Relaxed structures from a DFT study of gaseous Bi(OtBu)3; name: tris(tert-butoxo)bismuth

They can include metastable forms and fragments. An ion may have rearranged or come apart. Learned potentials proposed many of the starting structures.

The neutral form of Bi(OtBu)3 (1 Bi, 12 C, 27 H and 3 O atoms, singlet), relaxed in ωB97X-D3(BJ):
43
pbc="F F F"
Bi -0.071 -1.411 -0.674
C -3.868 -0.732 1.142
C -2.727 -0.184 0.281
C -3.057 -0.364 -1.207
C -2.472 1.294 0.593
O -1.563 -0.937 0.642
H -3.603 -0.65 2.207
H -4.801 -0.172 0.967
H -4.045 -1.794 0.912
H -3.997 0.145 -1.467
H -2.265 0.071 -1.84
H -3.175 -1.434 -1.45
H -3.359 1.905 0.359
H -2.24 1.414 1.662
H -1.617 1.66 0.007
C 0.491 0.6 -3.555
C 1.17 0.914 -2.215
C 1.416 2.418 -2.084
C 2.497 0.152 -2.096
O 0.293 0.567 -1.144
H 0.294 -0.482 -3.653
H -0.47 1.133 -3.625
H 1.121 0.901 -4.408
H 0.459 2.96 -2.128
H 2.07 2.789 -2.89
H 1.889 2.638 -1.115
H 2.934 0.298 -1.097
H 3.219 0.491 -2.855
H 2.356 -0.933 -2.245
C 3.037 -1.367 2.362
C 1.575 -1.093 2.003
C 0.638 -1.768 3.009
C 1.314 0.414 1.95
O 1.382 -1.697 0.714
H 3.231 -2.45 2.366
H 3.279 -0.962 3.358
H 3.704 -0.898 1.622
H 0.821 -2.854 3.022
H -0.41 -1.589 2.728
H 0.805 -1.375 4.025
H 0.269 0.622 1.682
H 1.96 0.893 1.2
H 1.519 0.869 2.933

The cation of Bi(OtBu)3 (1 Bi, 12 C, 27 H and 3 O atoms, charge +1, doublet), relaxed in ωB97X-D3(BJ):
43
pbc="F F F"
Bi -0.568 -1.302 -0.697
C -3.252 0.113 -0.853
C -2.724 0.381 0.56
C -2.233 1.821 0.694
C -3.784 0.047 1.605
O -1.6 -0.506 0.83
H -3.541 -0.946 -0.973
H -4.146 0.717 -1.07
H -2.506 0.398 -1.621
H -3.058 2.529 0.518
H -1.845 1.995 1.709
H -1.43 2.026 -0.03
H -4.657 0.708 1.496
H -4.118 -0.996 1.503
H -3.373 0.184 2.617
C 2.304 -0.518 -2.214
C 1.156 0.477 -2.399
C 0.326 0.139 -3.639
C 1.68 1.909 -2.466
O 0.297 0.433 -1.229
H 2.852 -0.307 -1.283
H 1.937 -1.562 -2.178
H 3.016 -0.464 -3.051
H -0.053 -0.9 -3.602
H 0.928 0.223 -4.556
H -0.531 0.824 -3.725
H 0.843 2.617 -2.553
H 2.343 2.04 -3.335
H 2.246 2.152 -1.554
C 3.017 -1.634 2.169
C 1.601 -1.138 1.873
C 0.605 -1.691 3.011
C 1.472 0.382 1.795
O 1.09 -1.808 0.792
H 3.047 -2.731 2.228
H 3.37 -1.212 3.121
H 3.695 -1.303 1.368
H 0.666 -2.784 3.071
H -0.417 -1.353 2.802
H 0.992 -1.234 3.934
H 0.433 0.689 1.623
H 2.092 0.763 0.972
H 1.829 0.822 2.737

The anion of Bi(OtBu)3 (1 Bi, 12 C, 27 H and 3 O atoms, charge -1, doublet), relaxed in ωB97X-D3(BJ):
43
pbc="F F F"
Bi -0.552 -1.069 -1.034
C -2.678 -0.3 1.633
C -1.848 0.848 1.033
C -2.668 1.556 -0.057
C -1.486 1.852 2.137
O -0.621 0.371 0.518
H -2.106 -0.82 2.415
H -3.622 0.075 2.067
H -2.925 -1.042 0.857
H -3.615 1.952 0.351
H -2.09 2.383 -0.492
H -2.906 0.859 -0.877
H -2.387 2.286 2.605
H -0.888 1.352 2.916
H -0.88 2.669 1.712
C 0.595 1.971 -4.232
C 0.641 1.492 -2.768
C 0.458 2.702 -1.83
C 2.021 0.859 -2.495
O -0.386 0.568 -2.58
H 0.742 1.113 -4.909
H -0.397 2.403 -4.444
H 1.367 2.732 -4.448
H -0.5 3.2 -2.05
H 1.271 3.442 -1.947
H 0.431 2.352 -0.787
H 2.099 0.551 -1.439
H 2.846 1.562 -2.711
H 2.151 -0.04 -3.119
C 1.436 -4.144 1.574
C 0.965 -2.684 1.422
C 0.466 -2.165 2.785
C 2.158 -1.814 0.976
O -0.071 -2.652 0.489
H 0.585 -4.774 1.882
H 2.244 -4.248 2.321
H 1.8 -4.518 0.603
H -0.408 -2.756 3.108
H 0.156 -1.115 2.677
H 1.246 -2.232 3.566
H 1.844 -0.76 0.901
H 2.514 -2.14 -0.016
H 2.999 -1.877 1.69
